Relaxed structures: P4/nmm Ba2OTe(001) on P-3m1 SrZn2P2(0001)

3 cells of Ba2OTe(001) on 5 of SrZn2P2(0001), with [110] along [1-100]; the film is strained by −1.2% and −4.9% in the plane and +1.3% along its normal. The learned potential PET-MAD placed the film on the substrate, for up to three pairs of terminations. DFT then relaxed up to 6 Å on each side of the interface, with the rest of the substrate held and the rest of the film rigid, and the same atoms of each slab alone.

The interface (24 Ba, 12 O, 40 P, 20 Sr, 12 Te and 40 Zn atoms), relaxed in r2SCAN+rVV10:
148
Lattice="0 7.0461 0 -10.1701 -3.523 0 0 0 60.48" pbc="T T F"
Zn -8.138 -2.347 7.46
Zn -6.104 1.176 7.46
Zn -2.036 1.176 7.46
Zn -4.07 4.699 7.46
Zn -0.002 4.699 7.46
P -6.105 -1.174 7.807
P -8.139 2.349 7.807
P -4.071 2.349 7.807
P -0.003 2.349 7.807
P -2.037 5.872 7.807
Sr -8.138 0.001 9.873
Sr -4.07 0.001 9.873
Sr -0.002 0.001 9.873
Sr -6.104 3.524 9.873
Sr -2.036 3.524 9.873
P -8.137 -2.349 11.809
P -6.103 1.174 11.809
P -2.035 1.174 11.809
P -4.069 4.697 11.809
P -0.001 4.697 11.809
Zn -6.102 -1.174 12.472
Zn -8.136 2.349 12.472
Zn -4.068 2.349 12.472
Zn 0 2.349 12.472
Zn -2.034 5.872 12.472
Zn -8.136 -2.349 14.315
Zn -6.102 1.174 14.315
Zn -2.034 1.174 14.315
Zn -4.068 4.697 14.315
Zn 0 4.697 14.315
P -6.102 -1.174 14.982
P -8.136 2.349 14.982
P -4.068 2.349 14.982
P 0 2.349 14.982
P -2.034 5.872 14.982
Sr -8.136 0 16.933
Sr -4.068 0 16.933
Sr 0 0 16.933
Sr -6.102 3.523 16.933
Sr -2.034 3.523 16.933
P -8.136 -2.349 18.884
P -6.102 1.174 18.884
P -2.034 1.174 18.884
P -4.068 4.697 18.884
P 0 4.697 18.884
Zn -6.102 -1.174 19.551
Zn -8.136 2.349 19.551
Zn -4.068 2.349 19.551
Zn 0 2.349 19.551
Zn -2.034 5.872 19.551
Zn -8.136 -2.349 21.394
Zn -6.102 1.174 21.394
Zn -2.034 1.174 21.394
Zn -4.068 4.697 21.394
Zn 0 4.697 21.394
P -6.102 -1.174 22.061
P -8.136 2.349 22.061
P -4.068 2.349 22.061
P 0 2.349 22.061
P -2.034 5.872 22.061
Sr -8.136 0 24.012
Sr -4.068 0 24.012
Sr 0 0 24.012
Sr -6.102 3.523 24.012
Sr -2.034 3.523 24.012
P -8.136 -2.349 25.963
P -6.102 1.174 25.963
P -2.034 1.174 25.963
P -4.068 4.697 25.963
P 0 4.697 25.963
Zn -6.102 -1.174 26.63
Zn -8.136 2.349 26.63
Zn -4.068 2.349 26.63
Zn 0 2.349 26.63
Zn -2.034 5.872 26.63
Zn -8.136 -2.349 28.473
Zn -6.102 1.174 28.473
Zn -2.034 1.174 28.473
Zn -4.068 4.697 28.473
Zn 0 4.697 28.473
P -6.089 -1.169 29.14
P -4.045 2.346 29.133
P -0.023 2.346 29.134
P -8.149 2.355 29.14
P -2.034 5.866 29.142
Sr -8.191 -0.035 30.99
Sr -6.044 3.489 30.993
Sr -3.983 0.033 31.121
Sr -0.085 0.031 31.117
Sr -2.035 3.557 31.182
P -8.11 -2.417 32.994
P -6.127 1.109 32.998
Zn -6.131 -1.235 33.181
Zn -8.108 2.285 33.175
P -4.054 4.742 33.163
P -0.013 4.738 33.162
P -2.034 1.293 33.259
Zn -9.975 -1.12 33.746
Zn -4.264 2.409 33.77
Zn -2.03 6.018 33.935
Ba -5.386 -0.769 36.231
Ba -8.804 2.753 36.231
Ba -2.01 2.856 36.281
Te -8.84 -0.813 36.621
Te -5.348 2.71 36.615
Te -2.011 6.283 36.73
O -5.419 -0.789 38.668
O -8.768 2.734 38.667
O -2.01 2.748 38.742
Ba -7.092 0.977 39.616
Ba -3.71 0.988 39.624
Ba -0.31 0.99 39.622
Ba -7.099 4.502 39.617
Ba -3.71 4.511 39.643
Ba -0.309 4.513 39.641
O -8.791 -0.777 40.569
O -5.401 2.746 40.569
O -2.011 6.269 40.569
Te -5.399 -0.778 42.646
Te -8.789 2.745 42.646
Te -2.009 2.745 42.646
Ba -8.79 -0.778 43.024
Ba -5.4 2.745 43.024
Ba -2.01 6.268 43.024
Ba -5.403 -0.777 46.341
Ba -8.793 2.746 46.341
Ba -2.013 2.746 46.341
Te -8.792 -0.777 46.72
Te -5.402 2.746 46.72
Te -2.012 6.269 46.72
O -5.4 -0.777 48.796
O -8.79 2.746 48.796
O -2.01 2.746 48.796
Ba -7.097 0.985 49.72
Ba -3.71 0.984 49.726
Ba -0.317 0.985 49.72
Ba -7.1 4.507 49.726
Ba -3.707 4.508 49.72
Ba -0.32 4.507 49.726
O -8.787 -0.772 50.675
O -5.396 2.751 50.675
O -2.006 6.274 50.675
Te -5.393 -0.771 52.71
Te -8.783 2.752 52.71
Te -2.003 2.752 52.71
Ba -8.784 -0.772 53.071
Ba -5.394 2.751 53.071
Ba -2.004 6.274 53.071

The strained slab of P4/nmm Ba2OTe(001) alone (24 Ba, 12 O and 12 Te atoms), relaxed in r2SCAN+rVV10:
48
Lattice="0 7.0461 0 -10.1701 -3.523 0 0 0 30.24" pbc="T T F"
Ba -5.396 -0.778 6.731
Ba -8.786 2.74 6.734
Ba -2.005 2.75 6.729
Te -8.786 -0.781 7.096
Te -5.395 2.744 7.09
Te -2.004 6.271 7.092
O -5.396 -0.778 9.129
O -8.786 2.745 9.129
O -2.007 2.749 9.127
Ba -7.094 0.974 10.083
Ba -3.702 0.986 10.073
Ba -0.315 0.986 10.079
Ba -7.094 4.5 10.08
Ba -3.705 4.505 10.081
Ba -0.315 4.512 10.08
O -8.793 -0.78 11.008
O -5.403 2.743 11.008
O -2.013 6.266 11.008
Te -5.4 -0.78 13.086
Te -8.79 2.743 13.086
Te -2.01 2.743 13.086
Ba -8.792 -0.78 13.464
Ba -5.402 2.743 13.464
Ba -2.012 6.266 13.464
Ba -5.405 -0.779 16.781
Ba -8.795 2.744 16.781
Ba -2.015 2.744 16.781
Te -8.794 -0.779 17.16
Te -5.404 2.744 17.16
Te -2.014 6.267 17.16
O -5.402 -0.779 19.236
O -8.792 2.744 19.236
O -2.012 2.744 19.236
Ba -7.098 0.982 20.16
Ba -3.711 0.981 20.166
Ba -0.318 0.982 20.16
Ba -7.101 4.504 20.166
Ba -3.708 4.505 20.16
Ba -0.321 4.504 20.166
O -8.788 -0.775 21.115
O -5.398 2.748 21.115
O -2.008 6.271 21.115
Te -5.394 -0.774 23.15
Te -8.785 2.749 23.15
Te -2.005 2.749 23.15
Ba -8.786 -0.774 23.511
Ba -5.396 2.749 23.511
Ba -2.006 6.272 23.511
